Relaxed structures from a DFT study of CO2 adsorbed on β-Si3N4(0001) with 6.0 OH and 6.0 NH per nm²

They can include metastable forms and reference structures, such as a clean host or a free molecule. Learned potentials proposed many of the starting structures, and made any amorphous part.

A slab (CH36N60O11Si45), relaxed in r2SCAN+rVV10 with the first 60 atoms held:
153
Lattice="13.1581 0 0 -6.5791 11.3953 0 0 0 25" pbc="T T F"
H 10.907 0.976 5
H 6.859 1.361 5
H 1.971 1.461 5
H 4.328 4.775 5
H 0.28 5.159 5
H 8.55 5.26 5
H -2.251 8.573 5
H 6.859 8.957 5
H 1.971 9.058 5
H 4.546 1.866 5.36
H -0.657 2.727 5.36
H 9.268 3.005 5.359
H -2.033 5.664 5.36
H 5.922 6.525 5.36
H 2.689 6.803 5.359
H 4.546 9.463 5.36
H -0.657 10.323 5.36
H -3.89 10.602 5.359
N 8.772 0 6.197
Si 10.487 0.212 6.197
Si 7.731 1.379 6.197
Si 1.52 2.207 6.197
N -0.203 2.392 6.197
N 4.609 2.426 6.197
N 8.752 2.779 6.197
N 2.193 3.798 6.197
Si 3.908 4.011 6.197
Si 1.152 5.177 6.197
Si 8.099 6.006 6.197
N -1.97 6.225 6.197
N 6.376 6.191 6.197
N 2.173 6.577 6.197
N -4.386 7.597 6.197
Si -2.672 7.809 6.197
Si 7.731 8.975 6.197
Si 1.52 9.804 6.197
N -0.203 9.989 6.197
N 4.609 10.023 6.197
N -4.406 10.375 6.197
N 4.386 0 7.649
N 10.985 1.02 7.649
N 1.97 1.372 7.649
N 6.782 1.406 7.649
Si 5.059 1.591 7.649
Si -1.152 2.42 7.649
Si 9.251 3.586 7.649
N -2.193 3.799 7.649
N 4.406 4.818 7.649
N 0.203 5.205 7.649
N 8.549 5.171 7.649
Si -1.52 5.389 7.649
Si 5.427 6.218 7.649
Si 2.672 7.384 7.649
N 4.386 7.597 7.649
N -2.173 8.617 7.649
N 1.97 8.969 7.649
N 6.782 9.003 7.649
Si 5.059 9.188 7.649
Si -1.152 10.017 7.649
Si -3.908 11.183 7.649
N 8.772 0 9.118
Si 10.493 0.199 9.099
Si 7.74 1.391 9.098
Si 1.504 2.21 9.098
N -0.222 2.398 9.1
N 4.612 2.408 9.098
N 8.767 2.791 9.1
N 2.193 3.799 9.12
Si 3.913 3.996 9.098
Si 1.161 5.191 9.099
Si 8.084 6.008 9.098
N -1.965 6.206 9.101
N 6.359 6.195 9.098
N 2.187 6.591 9.102
N -4.386 7.597 9.119
Si -2.665 7.795 9.098
Si 7.739 8.988 9.098
Si 1.505 9.806 9.099
N -0.221 9.994 9.099
N 4.614 10.005 9.101
N -4.395 10.389 9.1
N 6.798 1.43 10.547
N 4.418 4.791 10.549
N 8.523 5.175 10.548
N -2.164 8.591 10.548
N 10.997 0.993 10.551
N 1.941 1.378 10.55
Si 5.078 1.585 10.56
Si -1.164 2.404 10.566
Si 9.245 3.605 10.564
N 0.224 5.228 10.553
Si -1.498 5.386 10.566
Si 5.413 6.203 10.56
Si 2.665 7.405 10.567
N 1.942 8.974 10.551
N 6.799 9.025 10.551
Si 5.077 9.185 10.566
Si -1.167 10.003 10.56
Si -3.916 11.203 10.563
N 4.383 -0.001 10.657
N -2.192 3.799 10.664
N 4.387 7.596 10.661
Si 10.467 0.22 12.018
Si 7.729 1.361 12.014
Si 1.538 2.219 12.019
N -0.165 2.421 11.971
N 4.563 2.438 11.964
N 8.754 2.736 11.969
Si 3.893 4.016 12.015
Si 1.157 5.162 12.021
Si 8.12 6.016 12.016
N -2.009 6.244 11.971
N 6.414 6.217 11.966
N 2.183 6.535 11.973
Si -2.686 7.82 12.016
Si 7.735 8.957 12.015
Si 1.529 9.818 12.016
N -0.173 10.021 11.965
N 4.566 10.038 11.975
N -4.4 10.333 11.97
N 8.77 0.003 12.135
N -4.385 7.598 12.141
N 2.196 3.801 12.15
H 4.106 1.818 12.631
H 9.52 2.647 12.636
H -0.473 3.13 12.636
H -2.47 5.624 12.637
H 6.112 6.952 12.605
H 4.11 9.417 12.646
H -3.631 10.242 12.633
H -0.48 10.731 12.63
H 2.939 6.478 12.654
H 5.313 5.161 13.19
H 6.014 9.539 13.241
H 1.867 0.442 13.256
O 10.92 1.091 13.321
O 6.751 1.318 13.319
O 2.062 1.39 13.322
H 11.839 1.395 13.259
H 6.029 1.964 13.261
H 8.443 4.246 13.271
O 4.393 4.868 13.315
O 0.177 5.12 13.325
O 8.647 5.193 13.32
H -0.546 5.763 13.261
H 1.87 8.066 13.314
O -2.235 8.69 13.32
O 6.754 8.914 13.322
H -1.317 8.999 13.254
O 2.039 9.018 13.337
O 4.302 7.704 14.611
C 5.166 7.091 15.093
O 6.028 6.476 15.56

A slab (CH36N60O11Si45), relaxed in r2SCAN+rVV10 with the first 60 atoms held:
153
Lattice="13.1581 0 0 -6.5791 11.3953 0 0 0 25" pbc="T T F"
H 10.907 0.976 5
H 6.859 1.361 5
H 1.971 1.461 5
H 4.328 4.775 5
H 0.28 5.159 5
H 8.55 5.26 5
H -2.251 8.573 5
H 6.859 8.957 5
H 1.971 9.058 5
H 4.546 1.866 5.36
H -0.657 2.727 5.36
H 9.268 3.005 5.359
H -2.033 5.664 5.36
H 5.922 6.525 5.36
H 2.689 6.803 5.359
H 4.546 9.463 5.36
H -0.657 10.323 5.36
H -3.89 10.602 5.359
N 8.772 0 6.197
Si 10.487 0.212 6.197
Si 7.731 1.379 6.197
Si 1.52 2.207 6.197
N -0.203 2.392 6.197
N 4.609 2.426 6.197
N 8.752 2.779 6.197
N 2.193 3.798 6.197
Si 3.908 4.011 6.197
Si 1.152 5.177 6.197
Si 8.099 6.006 6.197
N -1.97 6.225 6.197
N 6.376 6.191 6.197
N 2.173 6.577 6.197
N -4.386 7.597 6.197
Si -2.672 7.809 6.197
Si 7.731 8.975 6.197
Si 1.52 9.804 6.197
N -0.203 9.989 6.197
N 4.609 10.023 6.197
N -4.406 10.375 6.197
N 4.386 0 7.649
N 10.985 1.02 7.649
N 1.97 1.372 7.649
N 6.782 1.406 7.649
Si 5.059 1.591 7.649
Si -1.152 2.42 7.649
Si 9.251 3.586 7.649
N -2.193 3.799 7.649
N 4.406 4.818 7.649
N 0.203 5.205 7.649
N 8.549 5.171 7.649
Si -1.52 5.389 7.649
Si 5.427 6.218 7.649
Si 2.672 7.384 7.649
N 4.386 7.597 7.649
N -2.173 8.617 7.649
N 1.97 8.969 7.649
N 6.782 9.003 7.649
Si 5.059 9.188 7.649
Si -1.152 10.017 7.649
Si -3.908 11.183 7.649
N 8.772 -0.001 9.118
Si 10.492 0.198 9.098
Si 7.74 1.39 9.099
Si 1.504 2.21 9.098
N -0.221 2.398 9.098
N 4.614 2.407 9.102
N 8.765 2.791 9.099
N 2.193 3.798 9.12
Si 3.914 3.996 9.1
Si 1.161 5.189 9.098
Si 8.083 6.008 9.098
N -1.964 6.208 9.1
N 6.357 6.195 9.101
N 2.187 6.59 9.1
N -4.386 7.597 9.119
Si -2.665 7.796 9.098
Si 7.74 8.987 9.098
Si 1.504 9.806 9.099
N -0.221 9.994 9.101
N 4.613 10.005 9.1
N -4.393 10.388 9.098
N 10.997 0.995 10.547
N 1.939 1.375 10.549
N 8.522 5.175 10.548
N 6.799 9.023 10.548
N 6.801 1.428 10.551
Si 5.08 1.587 10.567
Si -1.166 2.407 10.56
Si 9.246 3.606 10.56
N 4.416 4.789 10.553
N 0.222 5.227 10.55
Si -1.498 5.386 10.563
Si 5.413 6.201 10.566
Si 2.664 7.403 10.565
N -2.163 8.591 10.551
N 1.94 8.972 10.551
Si 5.078 9.183 10.564
Si -1.164 10.003 10.566
Si -3.914 11.203 10.56
N 4.385 -0.001 10.662
N -2.192 3.801 10.657
N 4.385 7.596 10.664
Si 10.472 0.222 12.014
Si 7.738 1.364 12.016
Si 1.531 2.217 12.015
N -0.17 2.426 11.964
N 4.568 2.439 11.973
N 8.765 2.736 11.965
Si 3.892 4.014 12.021
Si 1.153 5.155 12.018
Si 8.115 6.013 12.016
N -2.01 6.241 11.97
N 6.412 6.215 11.97
N 2.179 6.53 11.971
Si -2.689 7.815 12.015
Si 7.729 8.952 12.016
Si 1.536 9.817 12.018
N -0.169 10.019 11.975
N 4.571 10.042 11.969
N -4.402 10.329 11.966
N 8.776 0.001 12.135
N 2.193 3.794 12.15
N -4.386 7.595 12.142
H 9.533 2.647 12.63
H -0.479 3.132 12.631
H -2.473 5.62 12.633
H 2.947 6.442 12.636
H 6.105 6.923 12.637
H 4.111 9.424 12.636
H -3.616 10.223 12.605
H -0.479 10.724 12.646
H 4.14 1.813 12.654
H 1.811 0.416 13.193
H -1.325 9.014 13.239
O 10.924 1.091 13.319
O 6.791 1.322 13.337
O 2.02 1.359 13.316
H 11.844 1.394 13.26
H 6.05 1.943 13.314
H 8.451 4.237 13.254
O 4.345 4.884 13.325
O 0.173 5.116 13.322
H 5.263 5.189 13.262
O 8.643 5.187 13.32
H -0.551 5.759 13.256
H 1.867 8.041 13.258
O -2.236 8.686 13.321
O 6.752 8.906 13.32
O 2.064 8.989 13.321
H 6.034 9.556 13.27
O 4.524 0.02 14.608
C -3.02 10.971 15.082
O -3.986 10.53 15.543

A slab (CH36N60O11Si45), relaxed in r2SCAN+rVV10 with the first 60 atoms held:
153
Lattice="13.1581 0 0 -6.5791 11.3953 0 0 0 25" pbc="T T F"
H 10.907 0.976 5
H 6.859 1.361 5
H 1.971 1.461 5
H 4.328 4.775 5
H 0.28 5.159 5
H 8.55 5.26 5
H -2.251 8.573 5
H 6.859 8.957 5
H 1.971 9.058 5
H 4.546 1.866 5.36
H -0.657 2.727 5.36
H 9.268 3.005 5.359
H -2.033 5.664 5.36
H 5.922 6.525 5.36
H 2.689 6.803 5.359
H 4.546 9.463 5.36
H -0.657 10.323 5.36
H -3.89 10.602 5.359
N 8.772 0 6.197
Si 10.487 0.212 6.197
Si 7.731 1.379 6.197
Si 1.52 2.207 6.197
N -0.203 2.392 6.197
N 4.609 2.426 6.197
N 8.752 2.779 6.197
N 2.193 3.798 6.197
Si 3.908 4.011 6.197
Si 1.152 5.177 6.197
Si 8.099 6.006 6.197
N -1.97 6.225 6.197
N 6.376 6.191 6.197
N 2.173 6.577 6.197
N -4.386 7.597 6.197
Si -2.672 7.809 6.197
Si 7.731 8.975 6.197
Si 1.52 9.804 6.197
N -0.203 9.989 6.197
N 4.609 10.023 6.197
N -4.406 10.375 6.197
N 4.386 0 7.649
N 10.985 1.02 7.649
N 1.97 1.372 7.649
N 6.782 1.406 7.649
Si 5.059 1.591 7.649
Si -1.152 2.42 7.649
Si 9.251 3.586 7.649
N -2.193 3.799 7.649
N 4.406 4.818 7.649
N 0.203 5.205 7.649
N 8.549 5.171 7.649
Si -1.52 5.389 7.649
Si 5.427 6.218 7.649
Si 2.672 7.384 7.649
N 4.386 7.597 7.649
N -2.173 8.617 7.649
N 1.97 8.969 7.649
N 6.782 9.003 7.649
Si 5.059 9.188 7.649
Si -1.152 10.017 7.649
Si -3.908 11.183 7.649
N 8.771 0 9.119
Si 10.492 0.198 9.098
Si 7.739 1.391 9.099
Si 1.505 2.21 9.099
N -0.221 2.397 9.098
N 4.614 2.409 9.101
N 8.763 2.792 9.099
N 2.193 3.799 9.118
Si 3.914 3.997 9.099
Si 1.161 5.19 9.098
Si 8.083 6.009 9.098
N -1.967 6.207 9.098
N 6.357 6.196 9.1
N 2.188 6.59 9.101
N -4.386 7.598 9.121
Si -2.666 7.795 9.098
Si 7.74 8.989 9.1
Si 1.505 9.806 9.098
N -0.221 9.994 9.099
N 4.614 10.005 9.101
N -4.393 10.389 9.102
N 10.995 0.994 10.548
N 0.219 5.229 10.547
N 1.941 1.378 10.552
N 6.799 1.429 10.553
Si 5.077 1.588 10.566
Si -1.168 2.406 10.559
Si 9.243 3.607 10.562
N 4.418 4.791 10.551
N 8.52 5.176 10.55
Si -1.501 5.383 10.559
Si 5.415 6.202 10.565
Si 2.666 7.404 10.565
N -2.16 8.588 10.551
N 1.942 8.973 10.55
N 6.803 9.027 10.553
Si 5.082 9.184 10.566
Si -1.167 10.002 10.56
Si -3.915 11.204 10.567
N 4.386 0.001 10.659
N 10.962 3.798 10.654
N 4.387 7.597 10.664
Si 10.472 0.223 12.016
Si 7.736 1.363 12.016
Si 1.527 2.222 12.016
N -0.175 2.427 11.964
N 4.566 2.44 11.975
N 8.761 2.736 11.969
Si 3.888 4.017 12.018
Si 1.15 5.16 12.015
Si 8.116 6.018 12.018
N -2.018 6.233 11.962
N 6.413 6.22 11.971
N 2.175 6.536 11.97
Si -2.684 7.811 12.017
Si 7.738 8.961 12.021
Si 1.537 9.816 12.016
N -0.169 10.021 11.969
N 4.57 10.042 11.971
N -4.395 10.334 11.973
N 8.773 0.002 12.141
N 2.19 3.802 12.136
N -4.382 7.599 12.151
H 4.113 1.818 12.646
H 9.53 2.648 12.632
H -0.482 3.136 12.629
H -2.475 5.612 12.629
H 2.943 6.444 12.636
H 6.105 6.929 12.636
H 4.111 9.422 12.637
H -0.475 10.754 12.609
H -3.636 10.277 12.653
H 6.018 1.941 13.249
H -1.27 8.976 13.173
H 1.871 0.466 13.3
O 10.924 1.092 13.32
O 6.764 1.323 13.327
O 2.03 1.42 13.337
H 11.842 1.401 13.254
H 8.444 4.24 13.256
O 4.342 4.888 13.321
O 0.172 5.119 13.32
H 5.261 5.193 13.257
O 8.639 5.188 13.322
H -0.551 5.763 13.26
H 1.86 8.043 13.265
O -2.179 8.656 13.318
O 6.758 8.92 13.326
O 2.057 8.992 13.323
H 6.034 9.563 13.261
O 4.31 0.056 14.445
C -1.564 10.918 15.203
O -0.863 10.387 15.954

A slab (CH36N60O11Si45), relaxed in r2SCAN+rVV10 with the first 60 atoms held:
153
Lattice="13.1581 0 0 -6.5791 11.3953 0 0 0 25" pbc="T T F"
H 10.907 0.976 5
H 6.859 1.361 5
H 1.971 1.461 5
H 4.328 4.775 5
H 0.28 5.159 5
H 8.55 5.26 5
H -2.251 8.573 5
H 6.859 8.957 5
H 1.971 9.058 5
H 4.546 1.866 5.36
H -0.657 2.727 5.36
H 9.268 3.005 5.359
H -2.033 5.664 5.36
H 5.922 6.525 5.36
H 2.689 6.803 5.359
H 4.546 9.463 5.36
H -0.657 10.323 5.36
H -3.89 10.602 5.359
N 8.772 0 6.197
Si 10.487 0.212 6.197
Si 7.731 1.379 6.197
Si 1.52 2.207 6.197
N -0.203 2.392 6.197
N 4.609 2.426 6.197
N 8.752 2.779 6.197
N 2.193 3.798 6.197
Si 3.908 4.011 6.197
Si 1.152 5.177 6.197
Si 8.099 6.006 6.197
N -1.97 6.225 6.197
N 6.376 6.191 6.197
N 2.173 6.577 6.197
N -4.386 7.597 6.197
Si -2.672 7.809 6.197
Si 7.731 8.975 6.197
Si 1.52 9.804 6.197
N -0.203 9.989 6.197
N 4.609 10.023 6.197
N -4.406 10.375 6.197
N 4.386 0 7.649
N 10.985 1.02 7.649
N 1.97 1.372 7.649
N 6.782 1.406 7.649
Si 5.059 1.591 7.649
Si -1.152 2.42 7.649
Si 9.251 3.586 7.649
N -2.193 3.799 7.649
N 4.406 4.818 7.649
N 0.203 5.205 7.649
N 8.549 5.171 7.649
Si -1.52 5.389 7.649
Si 5.427 6.218 7.649
Si 2.672 7.384 7.649
N 4.386 7.597 7.649
N -2.173 8.617 7.649
N 1.97 8.969 7.649
N 6.782 9.003 7.649
Si 5.059 9.188 7.649
Si -1.152 10.017 7.649
Si -3.908 11.183 7.649
N 8.777 0.001 9.116
Si 10.496 0.199 9.097
Si 7.74 1.385 9.099
Si 1.509 2.212 9.1
N -0.219 2.396 9.101
N 4.616 2.416 9.102
N 8.763 2.79 9.101
N 2.189 3.802 9.116
Si 3.909 4.002 9.095
Si 1.159 5.192 9.097
Si 8.083 6.005 9.098
N -1.966 6.209 9.101
N 6.358 6.189 9.098
N 2.18 6.593 9.098
N 8.772 7.592 9.117
Si -2.669 7.798 9.101
Si 7.738 8.982 9.095
Si 1.51 9.807 9.095
N -0.217 9.989 9.102
N 4.62 10.009 9.099
N -4.4 10.387 9.101
N 10.999 0.995 10.55
N 4.378 4.825 10.535
N 0.216 5.228 10.549
N 1.987 8.988 10.535
N 6.791 8.977 10.537
N 4.386 0.002 10.636
N 1.968 1.393 10.554
N 6.801 1.397 10.554
Si 5.078 1.586 10.565
Si -1.159 2.406 10.565
Si 9.241 3.598 10.566
N 8.52 5.17 10.55
Si -1.505 5.389 10.565
Si 5.409 6.205 10.557
Si 2.669 7.406 10.557
N -2.188 8.604 10.556
Si 5.08 9.179 10.558
Si -1.165 10.006 10.567
Si -3.911 11.202 10.564
N 10.964 3.797 10.673
N 4.386 7.597 10.663
N 4.618 2.496 11.932
N -0.148 9.963 11.935
N -4.461 10.343 11.93
Si 10.482 0.215 12.012
Si 7.728 1.334 12.008
Si 1.558 2.223 12.012
N -0.151 2.417 11.967
N 8.743 2.721 11.968
Si 3.901 4.031 12.006
Si 1.151 5.168 12.012
Si 8.105 6.01 12.013
N 6.402 6.203 11.969
N -2.022 6.254 11.966
N 2.169 6.548 11.969
Si -2.706 7.833 12.011
Si 7.72 8.962 12.006
Si 1.537 9.799 12.004
N 4.587 10.039 11.97
N 2.198 3.813 12.149
N 2.206 11.381 12.146
N 8.756 7.593 12.152
H 9.515 2.631 12.629
H -0.458 3.132 12.626
H -2.489 5.629 12.622
H 2.939 6.459 12.631
H 6.093 6.915 12.63
H 4.123 9.416 12.631
H 4.898 2.07 12.806
H -0.665 9.92 12.807
H -4.216 10.797 12.802
H 11.857 1.393 13.233
H 8.431 4.229 13.236
H -0.558 5.772 13.227
O 10.938 1.086 13.318
O 2.015 1.358 13.337
O 4.348 4.878 13.33
O 0.167 5.131 13.317
H 5.272 5.17 13.266
O 8.628 5.177 13.32
H 1.832 8.046 13.272
O -2.172 8.668 13.326
O 6.766 8.932 13.334
O 2.042 8.992 13.333
H 6.049 9.583 13.264
O 6.766 1.352 13.353
H 7.037 0.67 13.975
H 2.413 1.904 14.022
H -2.783 8.669 14.067
C 4.631 0.777 15.313
O 4.136 1.827 15.333
O -1.456 11.122 15.301
